Relaxed structures from a DFT study of an O vacancy near the interface of amorphous Al2O3 on amorphous In3GaZn2O8

They can include metastable forms and reference structures, such as a clean host or a free molecule. Learned potentials proposed many of the starting structures, and made any amorphous part.

A periodic cell (Al52Ga10In30O157Zn20, charge +1, net moment 1 μB), relaxed in r2SCAN:
269
Lattice="11 0 0 0 11 0 0 0 26.1985" pbc="T T T"
O 7.513 9.467 0.244
O 0.352 10.14 0.193
In 8.292 3.515 0.308
In 2.527 3.774 0.595
O 5.567 7.126 0.601
Zn 6.881 0.216 0.836
Zn 3.549 0.401 0.753
Ga 5.728 5.24 1.048
O 9.234 5.202 0.985
In 3.487 7.457 1.067
In 9.368 9.152 1.111
O 5.956 3.19 1.159
O 1.335 7.782 1.179
O 3.845 5.223 1.405
In 0.083 6.084 1.407
Zn 0.026 2.521 1.568
O 9.165 2.282 1.716
O 3.261 9.719 1.686
O 3.283 2.086 1.906
Zn 1.327 9.76 1.943
O 1.03 4.037 2.27
O 9.365 7.536 2.45
O 5.819 0.12 2.47
O 0.847 0.858 2.518
O 8.798 10.579 2.566
Zn 8.438 5.737 2.673
In 5.305 2.151 2.816
O 6.508 5.633 2.773
O 3.953 7.296 3.129
Ga 10.306 0.189 3.419
Ga 2.316 1.591 3.446
Zn 4.112 5.224 3.398
Zn 8.818 2.784 3.524
In 4.308 9.532 3.48
O 0.506 6.556 3.606
O 0.178 9.507 3.609
O 7.128 1.994 3.965
O 9.406 4.551 4.018
Zn 2.263 7.17 4.136
Ga 10.136 7.782 4.147
O 4.683 3.573 4.233
O 6.122 8.945 4.24
In 7.256 10.716 4.181
O 3.535 0.425 4.253
In 0.62 4.478 4.309
O 10.007 1.536 4.585
In 6.414 6.91 4.572
O 2.639 5.373 4.82
O 1.75 2.615 4.87
O 8.514 7.178 5.087
O 2.872 8.78 5.062
Zn 1.111 9.574 5.333
In 6.306 2.898 5.665
O 6.821 5.027 5.714
O 8.785 10.173 5.653
O 10.847 8.152 5.921
Zn 4.288 0.513 6.032
O 6.296 0.497 5.986
In 3.163 3.913 6.115
In 8.941 5.048 6.066
O 0.088 4.873 6.305
O 5.222 7.028 6.358
In 9.184 1.082 6.46
Zn 1.242 1.598 6.514
O 4.481 2.38 6.606
O 8.165 2.986 6.741
In 3.765 8.285 6.886
In 8.857 8.441 6.935
O 1.39 10.652 6.865
Zn 0.393 6.606 7.042
Zn 5.872 5.514 7.359
O 10.697 1.818 7.577
O 4.318 10.195 7.58
O 2.115 2.94 7.688
O 9.386 6.469 7.681
O 1.888 7.791 7.877
In 6.463 10.782 7.982
O 4.218 4.764 8.123
O 7.208 8.796 8.224
Ga 0.995 9.51 8.226
O 8.368 0.59 8.358
In 3.972 2.638 8.696
O 5.934 1.765 8.817
O 10.242 9.185 8.786
In 7.791 2.787 8.851
O 6.882 4.83 8.941
In 0.397 3.034 9.072
Zn 8.675 5.633 9.276
O 9.481 3.864 9.664
In 3.947 10.252 9.714
Zn 2.364 7.476 9.836
O 1.836 9.7 9.877
O 3.184 1.136 9.955
O 4.361 8.235 9.974
In 9.304 0.082 10.113
In 5.003 5.117 10.12
In 6.624 8.354 10.224
O 6.032 10.45 10.225
Ga 10.224 8.071 10.347
O 10.825 1.409 10.44
O 1.868 3.669 10.384
O 8.569 7.227 10.45
O 0.603 6.921 10.596
Zn 1.442 0.456 10.703
O 4.684 3.178 10.742
O 7.964 1.657 10.841
Zn 5.983 1.523 10.865
O 3.24 6.127 10.994
O 6.115 6.458 11.261
O 9.878 9.551 11.492
Ga 3.038 2.712 11.578
In 9.296 2.885 11.817
In 1.451 5.252 11.812
Zn 7.984 6.287 12.127
In 4.437 7.425 12.143
O 2.125 1.254 12.347
O 10.861 3.997 12.404
O 6.071 8.735 12.536
O 7.994 4.454 12.562
O 5.245 1.287 12.702
O 2.891 4.023 12.866
Zn 5.523 10.475 12.912
O 10.017 1.398 13.307
Ga 9.915 9.021 13.282
O 8.619 7.656 13.399
Ga 0.838 1.445 13.623
In 2.462 9.536 13.606
O 0.608 8.406 13.696
O 3.447 7.594 13.902
O 0.91 5.676 13.976
Al 10.957 4.233 14.131
Ga 5.867 2.119 14.208
O 5.692 3.952 14.214
Al 7.561 4.216 14.259
Zn 3.837 4.489 14.359
O 7.682 2.413 14.485
In 7.077 8.476 14.531
O 1.256 10.956 14.604
O 0.909 2.893 14.749
O 6.369 10.434 14.685
O 9.389 9.942 14.808
Al 0.727 7.108 14.895
O 9.426 4.523 14.972
In 9.139 1.086 15.221
O 7.275 5.735 15.305
O 3.034 9.388 15.691
O 10.18 7.262 15.799
Al 3.625 7.66 15.818
O 5.227 1.58 15.913
O 4.031 5.793 15.852
Al 8.958 5.972 15.936
O 5.599 7.697 15.899
O 1.91 6.906 16.157
Al 6.139 0.078 16.293
O 2.988 3.546 16.279
Al 5.757 5.858 16.348
Al 9.739 8.965 16.284
Al 1.794 10.523 16.274
Al 1.202 2.654 16.514
O 8.056 8.461 16.59
O 10.365 2.075 16.71
Al 2.345 5.215 16.665
O 7.816 0.403 16.799
O 2.037 1.149 16.877
Al 4.512 2.877 16.948
O 0.252 9.718 16.941
O 0.614 4.337 17.041
O 5.717 4.191 17.187
Al 9.752 3.586 17.427
O 5.474 9.856 17.375
O 8.858 5.162 17.5
Al 6.521 8.289 17.467
O 8.01 2.89 17.844
O 3.835 7.768 17.832
O 6.593 6.423 17.936
Al 7.238 4.468 18.101
O 2.563 10.258 18.204
Al 4.068 9.418 18.335
Al 7.892 1.232 18.356
O 4.178 2.039 18.441
O 2.519 5.335 18.419
Al 2.506 1.138 18.707
Al 0.801 9.63 18.677
O 1.397 2.595 18.791
Al 2.693 6.988 18.929
Al 1.09 4.399 19.075
O 6.44 0.611 19.175
O 10.158 3.513 19.218
O 1.299 8.008 19.154
O 6.803 8.57 19.226
O 10.129 9.112 19.298
O 9.3 0.9 19.381
Al 10.859 1.871 19.538
O 0.007 5.763 19.484
O 0.769 0.23 19.556
Al 7.186 6.839 19.67
Al 5.033 1.555 19.946
O 7.469 4.766 19.859
Al 10.638 7.458 19.924
Al 9.401 5.062 20.007
O 8.892 6.834 20.042
O 4.505 9.387 20.13
Al 6.353 10.009 20.293
Al 9.445 10.372 20.281
O 3.325 0.891 20.392
O 3.418 6.808 20.522
O 5.905 6.424 20.85
O 5.869 2.864 20.929
O 1.834 4.329 20.868
O 7.938 10.227 21.089
O 0.41 1.933 21.275
Al 6.086 4.674 21.29
Al 4.796 7.793 21.277
O 5.529 0.384 21.402
Al 0.918 0.218 21.467
Al 3.754 10.492 21.492
Al 2.928 5.52 21.61
O 0.125 7.451 21.636
O 2.037 9.848 21.551
O 9.748 4.69 21.716
O 10.379 10.431 21.753
O 6.141 8.796 21.956
Al 1.371 3.119 22.068
O 4.341 4.594 22.182
Al 6.411 1.724 22.253
Al 1.675 8.178 22.395
Al 0.128 5.787 22.555
O 3.608 8.311 22.569
O 8.104 2.174 22.681
Al 7.541 9.527 22.658
O 7.136 4.806 22.802
O 1.909 6.343 22.78
Al 8.697 3.905 22.902
O 2.761 2.416 22.962
O 0.679 4.09 23.302
O 3.933 10.916 23.319
O 0.973 0.443 23.443
Al 10.44 10.007 23.446
Al 4.114 3.422 23.499
O 8.972 8.883 23.481
O 7.008 0.005 23.632
O 5.553 2.387 23.675
Al 2.61 0.895 23.879
O 0.726 8.819 23.876
O 10.1 5.976 23.976
O 4.996 6.427 24.058
Al 8.334 1.248 24.228
Al 6.537 5.73 24.221
Al 4.104 7.88 24.192
Al 5.354 10.764 24.373
O 9.268 3.511 24.549
Al 9.276 7.394 24.475
O 9.776 0.306 24.572
O 7.559 7.078 24.825
O 5.345 9.06 24.816
Al 10.966 4.091 24.897
O 3.982 3.408 25.279
O 2.784 8.042 25.336
Al 0.462 0.718 25.352
O 2.287 0.776 25.564
Al 5.652 2.599 25.596
O 6.554 4.568 25.561
Al 0.995 8.459 25.643
O 7.418 1.765 25.654
O 5.147 0.759 25.834
O 0.342 2.467 25.806
Al 6.53 8.176 25.806
O 10.227 7.848 25.884
O 1.024 5.046 25.971

A periodic cell (Al52Ga10In30O157Zn20), relaxed in r2SCAN:
269
Lattice="11 0 0 0 11 0 0 0 26.1985" pbc="T T T"
O 0.363 10.133 0.205
In 8.291 3.512 0.311
O 7.532 9.457 0.251
In 2.529 3.764 0.598
O 5.571 7.119 0.607
Zn 6.901 0.209 0.845
Zn 3.56 0.382 0.777
O 9.254 5.192 0.982
O 5.951 3.18 1.148
Ga 5.728 5.229 1.052
In 3.497 7.461 1.103
In 9.395 9.161 1.111
O 1.347 7.781 1.19
O 3.846 5.22 1.41
In 0.1 6.08 1.424
Zn 0.029 2.506 1.576
O 9.165 2.271 1.704
O 3.274 9.707 1.728
O 3.274 2.082 1.901
Zn 1.337 9.761 1.962
O 1.032 4.026 2.276
O 9.404 7.524 2.426
O 5.824 0.122 2.46
O 0.842 0.858 2.538
O 8.82 10.576 2.569
Zn 8.45 5.74 2.669
In 5.304 2.142 2.802
O 6.524 5.626 2.757
O 3.956 7.286 3.165
Zn 4.088 5.201 3.406
Ga 10.312 0.173 3.468
Ga 2.308 1.61 3.454
Zn 8.836 2.784 3.512
O 0.54 6.56 3.62
O 0.205 9.503 3.619
In 4.282 9.51 3.557
O 7.139 2.013 3.933
O 9.415 4.552 4.011
Ga 10.153 7.774 4.13
O 3.524 0.432 4.244
O 4.681 3.553 4.207
Zn 2.293 7.166 4.244
O 6.134 8.96 4.239
In 7.251 10.74 4.165
In 0.619 4.476 4.314
O 10.01 1.552 4.596
In 6.389 6.908 4.55
O 2.63 5.34 4.818
O 1.749 2.625 4.886
O 8.504 7.175 5.035
O 2.909 8.762 5.177
Zn 1.144 9.543 5.361
In 6.299 2.927 5.628
O 8.793 10.212 5.612
O 6.822 5.035 5.696
O 10.809 8.159 5.9
Zn 4.279 0.598 6.004
O 6.313 0.57 5.965
In 8.93 5.044 6.059
In 3.126 3.953 6.19
O 0.077 4.891 6.304
O 5.138 6.954 6.261
In 9.151 1.105 6.472
Zn 1.179 1.633 6.523
O 4.493 2.446 6.628
O 8.12 3.004 6.757
In 8.831 8.451 6.859
O 1.212 10.696 6.862
Zn 0.349 6.618 7.054
In 3.84 8.267 7.064
Zn 5.841 5.519 7.34
O 10.621 1.984 7.538
O 4.29 10.323 7.493
O 2.094 2.915 7.723
O 9.335 6.478 7.662
O 1.754 7.813 7.844
O 7.14 8.812 8.037
In 6.424 10.824 7.956
O 4.146 4.795 8.109
Ga 0.899 9.521 8.212
O 8.335 0.611 8.377
In 3.954 2.647 8.722
O 10.151 9.218 8.794
O 5.906 1.768 8.89
In 7.746 2.816 8.862
O 6.799 4.872 8.951
In 0.361 3.07 9.104
O 4.319 8.117 9.214
Zn 8.618 5.64 9.259
In 3.896 10.201 9.612
O 9.419 3.884 9.698
Zn 2.224 7.523 9.772
O 1.804 9.695 9.845
O 3.212 1.106 9.937
In 6.501 8.265 9.968
In 9.271 0.106 10.147
In 4.822 5.258 10.102
O 5.941 10.316 10.17
Ga 10.107 8.091 10.337
O 10.834 1.391 10.393
O 1.837 3.794 10.37
O 8.446 7.257 10.394
O 0.468 6.923 10.565
Zn 1.483 0.499 10.684
O 4.605 3.284 10.742
Zn 5.91 1.604 10.892
O 7.918 1.671 10.872
O 3.153 6.367 11.012
O 5.932 6.617 11.209
O 9.833 9.554 11.511
Ga 2.972 2.867 11.624
In 9.218 2.942 11.85
In 1.377 5.359 11.826
Zn 7.814 6.393 12.097
In 4.283 7.713 12.228
O 2.094 1.377 12.317
O 10.872 3.938 12.397
O 7.949 4.552 12.555
O 6.072 8.762 12.61
O 5.248 1.327 12.707
O 2.866 4.187 12.878
Zn 5.616 10.53 12.922
O 9.983 1.417 13.308
Ga 9.891 9.001 13.299
O 8.59 7.648 13.416
In 2.433 9.555 13.433
Ga 0.812 1.478 13.611
O 0.596 8.405 13.726
O 0.787 5.727 13.922
O 3.71 7.017 14.037
Al 10.945 4.227 14.121
Zn 3.995 5.046 14.103
Ga 5.801 2.219 14.212
O 5.673 4.051 14.207
Al 7.549 4.268 14.257
O 7.639 2.458 14.459
O 1.304 10.96 14.521
In 7.029 8.447 14.557
O 6.389 10.433 14.714
O 0.898 2.903 14.766
O 9.401 9.953 14.818
Al 0.711 7.106 14.929
O 9.414 4.513 14.961
In 9.092 1.103 15.213
O 7.285 5.732 15.368
O 2.974 9.234 15.54
O 10.165 7.251 15.833
Al 3.635 7.537 15.843
O 5.211 1.592 15.895
Al 8.974 5.936 15.967
O 5.606 7.657 15.968
O 4.057 5.7 16.112
O 1.904 6.794 16.155
Al 1.801 10.449 16.182
Al 6.124 0.089 16.298
Al 9.727 8.961 16.281
O 2.925 3.456 16.413
Al 5.782 5.813 16.441
Al 1.217 2.613 16.528
O 8.05 8.487 16.613
O 10.355 2.036 16.71
Al 2.388 5.136 16.722
O 7.797 0.415 16.807
O 1.996 1.06 16.86
O 0.273 9.668 16.912
Al 4.499 2.869 16.961
O 0.58 4.284 17.102
O 5.767 4.121 17.246
O 5.465 9.855 17.386
Al 9.789 3.549 17.461
O 8.879 5.121 17.533
Al 6.528 8.282 17.485
O 8.055 2.853 17.903
O 3.82 7.751 17.861
O 6.624 6.395 17.989
Al 7.274 4.415 18.147
O 2.581 10.204 18.181
Al 7.91 1.196 18.379
O 4.195 1.958 18.43
Al 4.084 9.387 18.368
O 2.496 5.3 18.479
Al 0.815 9.592 18.646
Al 2.514 1.079 18.677
O 1.41 2.535 18.804
Al 2.69 6.956 18.951
Al 1.069 4.352 19.088
O 6.465 0.576 19.209
O 1.299 7.979 19.17
O 6.808 8.556 19.246
O 10.185 3.474 19.265
O 10.132 9.077 19.284
O 9.321 0.854 19.396
Al 10.88 1.822 19.55
O 0.004 5.734 19.514
O 0.787 0.174 19.558
Al 7.197 6.826 19.695
Al 5.036 1.515 19.948
O 7.492 4.726 19.903
Al 10.647 7.432 19.938
Al 9.408 5.036 20.037
O 8.896 6.813 20.081
O 4.521 9.355 20.159
Al 6.369 9.985 20.319
Al 9.462 10.325 20.289
O 3.332 0.844 20.393
O 3.422 6.786 20.545
O 5.866 2.833 20.933
O 1.827 4.29 20.891
O 5.913 6.397 20.867
O 7.959 10.194 21.112
O 0.427 1.882 21.288
Al 6.095 4.645 21.299
Al 4.806 7.763 21.303
O 5.537 0.355 21.424
Al 0.94 0.171 21.455
Al 3.767 10.462 21.509
Al 2.929 5.484 21.615
O 2.057 9.81 21.571
O 9.756 4.668 21.746
O 0.139 7.423 21.653
O 10.404 10.385 21.757
O 6.159 8.763 21.978
Al 1.372 3.078 22.086
O 4.346 4.565 22.188
Al 6.414 1.704 22.257
Al 1.691 8.144 22.411
Al 0.142 5.756 22.567
O 3.622 8.283 22.593
O 8.107 2.147 22.691
Al 7.559 9.496 22.68
O 7.141 4.779 22.815
O 1.921 6.309 22.795
Al 8.698 3.875 22.914
O 2.768 2.38 22.973
O 0.687 4.057 23.319
O 3.942 10.887 23.335
O 0.98 0.407 23.462
Al 4.116 3.395 23.504
O 8.997 8.862 23.496
Al 10.468 9.991 23.459
O 5.558 2.363 23.68
O 7.022 10.974 23.651
Al 2.617 0.861 23.894
O 0.746 8.792 23.89
O 10.129 5.952 24.003
O 5.009 6.406 24.061
Al 8.336 1.22 24.239
Al 6.551 5.717 24.227
Al 4.12 7.858 24.215
Al 5.365 10.741 24.386
Al 9.299 7.374 24.489
O 9.785 0.289 24.583
O 9.272 3.496 24.558
O 7.576 7.064 24.832
O 5.362 9.04 24.83
Al 10.965 4.097 24.909
O 3.988 3.396 25.281
Al 0.471 0.71 25.366
O 2.804 8.033 25.359
O 2.298 0.754 25.58
Al 5.653 2.577 25.6
O 6.567 4.564 25.568
O 7.421 1.75 25.659
Al 1.013 8.445 25.658
O 5.149 0.742 25.84
O 0.356 2.46 25.814
Al 6.549 8.162 25.821
O 10.245 7.841 25.891
O 1.036 5.043 25.98

A periodic cell (Al52Ga10In30O157Zn20), relaxed in r2SCAN:
269
Lattice="11 0 0 0 11 0 0 0 26.1985" pbc="T T T"
O 7.534 9.448 0.241
O 0.357 10.13 0.197
In 8.303 3.498 0.306
In 2.53 3.77 0.592
O 5.587 7.109 0.609
Zn 3.551 0.395 0.757
Zn 6.918 0.196 0.864
O 9.242 5.184 0.99
Ga 5.736 5.219 1.056
In 3.507 7.455 1.084
In 9.391 9.152 1.108
O 5.954 3.166 1.162
O 1.355 7.78 1.187
O 3.851 5.22 1.405
In 0.087 6.086 1.407
Zn 0.035 2.512 1.568
O 9.173 2.263 1.712
O 3.266 9.722 1.702
O 3.28 2.081 1.898
Zn 1.332 9.759 1.95
O 1.032 4.031 2.266
O 9.383 7.522 2.425
O 5.831 0.099 2.478
O 0.852 0.854 2.535
O 8.789 10.578 2.554
Zn 8.438 5.737 2.674
In 5.297 2.125 2.817
O 6.51 5.624 2.775
O 3.974 7.303 3.144
Ga 10.292 0.189 3.425
Zn 4.114 5.219 3.399
Ga 2.322 1.604 3.451
Zn 8.821 2.783 3.514
In 4.311 9.552 3.5
O 0.523 6.56 3.596
O 0.163 9.504 3.589
O 7.127 1.994 3.956
O 9.404 4.548 4.016
Ga 10.138 7.772 4.13
O 4.691 3.567 4.213
Zn 2.28 7.178 4.161
In 7.26 10.726 4.21
O 3.587 0.476 4.258
In 0.626 4.483 4.301
O 6.11 8.965 4.293
O 9.992 1.543 4.58
In 6.388 6.92 4.576
O 2.645 5.368 4.799
O 1.765 2.638 4.863
O 8.508 7.184 5.04
O 2.861 8.817 5.059
Zn 1.089 9.581 5.318
In 6.308 2.965 5.622
O 8.808 10.194 5.641
O 6.81 5.08 5.72
O 10.839 8.15 5.898
O 6.335 0.529 6.029
Zn 4.345 0.597 6.043
In 8.944 5.038 6.065
In 3.147 3.966 6.163
O 0.104 4.902 6.285
O 5.091 6.972 6.3
In 9.156 1.113 6.47
Zn 1.234 1.631 6.494
O 4.529 2.463 6.64
O 8.118 3.032 6.746
O 1.287 10.688 6.84
In 3.771 8.343 6.898
In 8.829 8.428 6.897
Zn 0.37 6.624 7.046
Zn 5.839 5.543 7.37
O 10.67 1.99 7.463
O 4.303 10.268 7.569
O 2.112 2.939 7.688
O 9.348 6.447 7.65
O 1.862 7.843 7.851
O 7.075 8.698 8.033
In 6.511 10.751 8.027
O 4.161 4.814 8.134
Ga 0.867 9.53 8.176
O 8.355 0.715 8.364
In 3.938 2.677 8.716
O 10.153 9.092 8.704
In 7.704 2.801 8.856
O 5.794 1.619 8.984
O 6.806 4.829 8.958
In 0.325 3.021 9.081
Zn 8.639 5.627 9.259
In 3.776 10.382 9.648
O 9.437 3.891 9.65
Zn 2.198 7.583 9.815
O 1.722 9.729 9.822
O 3.01 1.201 9.929
O 4.49 8.524 9.934
In 4.877 5.24 10.14
In 6.682 8.313 10.146
In 8.897 0.108 10.332
O 1.771 3.779 10.348
Ga 10.147 8.122 10.339
O 6.893 10.353 10.309
O 10.595 1.364 10.4
O 8.537 7.201 10.435
O 0.5 6.943 10.589
Zn 1.232 0.463 10.724
O 4.546 3.282 10.745
O 7.81 1.92 10.891
O 3.173 6.353 10.928
Zn 5.887 1.801 11.001
O 6.005 6.562 11.251
O 9.902 9.566 11.524
Ga 2.873 2.837 11.59
In 9.295 2.976 11.802
In 1.396 5.372 11.819
Zn 7.87 6.35 12.139
In 4.31 7.761 12.113
O 1.983 1.359 12.287
O 10.918 3.95 12.419
O 8.009 4.529 12.594
O 6.107 8.771 12.594
O 5.209 1.32 12.747
O 2.872 4.178 12.838
Zn 5.662 10.537 12.919
O 9.953 1.431 13.323
Ga 9.917 8.992 13.302
O 8.61 7.643 13.43
In 2.454 9.566 13.428
Ga 0.778 1.459 13.65
O 0.614 8.401 13.742
O 0.816 5.721 13.939
Zn 4.024 5.081 14.024
O 3.74 7.053 13.959
Al 10.967 4.227 14.145
Ga 5.783 2.222 14.245
O 5.679 4.052 14.18
Al 7.565 4.242 14.275
O 7.615 2.447 14.524
In 7.039 8.442 14.548
O 1.295 10.948 14.537
O 6.404 10.431 14.717
O 0.91 2.893 14.784
O 9.405 9.945 14.82
Al 0.721 7.105 14.937
O 9.439 4.493 15.004
In 9.081 1.092 15.229
O 7.297 5.708 15.379
O 2.993 9.237 15.54
O 10.177 7.24 15.847
Al 3.652 7.538 15.794
O 5.199 1.579 15.918
Al 8.982 5.931 15.985
O 5.616 7.649 15.953
O 4.064 5.696 16.051
O 1.927 6.802 16.149
Al 1.808 10.438 16.185
Al 6.126 0.079 16.302
Al 9.732 8.951 16.281
O 2.927 3.45 16.427
Al 5.781 5.803 16.427
Al 1.224 2.603 16.549
O 8.056 8.469 16.612
O 10.359 2.022 16.725
Al 2.407 5.137 16.701
O 7.797 0.397 16.822
O 2.007 1.047 16.867
O 0.279 9.656 16.914
Al 4.492 2.858 16.979
O 0.58 4.282 17.103
O 5.754 4.119 17.248
Al 9.787 3.546 17.448
O 5.471 9.843 17.385
Al 6.529 8.269 17.48
O 8.88 5.121 17.554
O 8.048 2.848 17.893
O 3.841 7.735 17.857
O 6.619 6.386 17.985
Al 7.268 4.41 18.144
O 2.586 10.189 18.189
Al 7.906 1.194 18.384
O 4.189 1.951 18.447
Al 4.089 9.371 18.361
O 2.506 5.295 18.462
Al 0.819 9.58 18.644
Al 2.511 1.064 18.683
O 1.409 2.528 18.793
Al 2.699 6.949 18.938
Al 1.075 4.349 19.069
O 6.461 0.571 19.216
O 1.303 7.967 19.166
O 6.81 8.547 19.244
O 10.181 3.466 19.258
O 10.136 9.069 19.285
O 9.318 0.848 19.399
O 0.788 0.169 19.549
Al 10.877 1.817 19.538
O 0.011 5.723 19.518
Al 7.197 6.816 19.689
O 7.486 4.714 19.902
Al 10.648 7.422 19.932
Al 5.03 1.503 19.959
Al 9.409 5.025 20.023
O 8.898 6.802 20.072
O 4.523 9.347 20.157
Al 6.369 9.977 20.316
Al 9.461 10.317 20.286
O 3.324 0.832 20.407
O 3.426 6.777 20.537
O 5.861 2.824 20.94
O 1.839 4.28 20.878
O 5.916 6.388 20.866
O 7.958 10.184 21.112
O 0.43 1.875 21.279
Al 6.096 4.637 21.296
Al 4.808 7.755 21.291
Al 0.943 0.165 21.442
O 5.534 0.343 21.431
Al 3.766 10.444 21.512
Al 2.933 5.476 21.605
O 2.053 9.798 21.57
O 9.75 4.663 21.741
O 0.133 7.418 21.651
O 10.405 10.381 21.751
O 6.16 8.751 21.98
Al 1.378 3.071 22.073
O 4.348 4.561 22.191
Al 6.41 1.694 22.259
Al 1.689 8.135 22.404
Al 0.143 5.747 22.553
O 3.625 8.276 22.585
O 8.104 2.134 22.692
Al 7.56 9.485 22.678
O 7.137 4.766 22.815
O 1.922 6.302 22.782
Al 8.694 3.861 22.905
O 2.771 2.375 22.97
O 0.69 4.05 23.305
O 3.939 10.875 23.342
O 0.977 0.4 23.458
Al 4.119 3.388 23.505
O 9.001 8.855 23.496
Al 10.472 9.988 23.451
O 5.559 2.352 23.687
O 7.02 10.961 23.653
Al 2.613 0.857 23.886
O 0.745 8.784 23.886
O 10.149 5.945 24.005
O 5.012 6.398 24.073
Al 8.328 1.202 24.237
Al 6.553 5.702 24.229
Al 4.123 7.851 24.205
Al 5.364 10.733 24.391
Al 9.308 7.365 24.484
O 9.783 0.283 24.577
O 9.269 3.506 24.552
O 7.585 7.048 24.826
O 5.363 9.03 24.829
Al 10.962 4.111 24.892
O 3.991 3.389 25.284
O 2.806 8.026 25.349
Al 0.463 0.714 25.355
O 2.288 0.766 25.572
Al 5.657 2.569 25.607
O 6.566 4.548 25.572
O 7.426 1.738 25.664
Al 1.016 8.441 25.652
O 5.155 0.734 25.847
O 0.342 2.464 25.806
Al 6.555 8.149 25.811
O 10.25 7.825 25.895
O 1.035 5.045 25.972
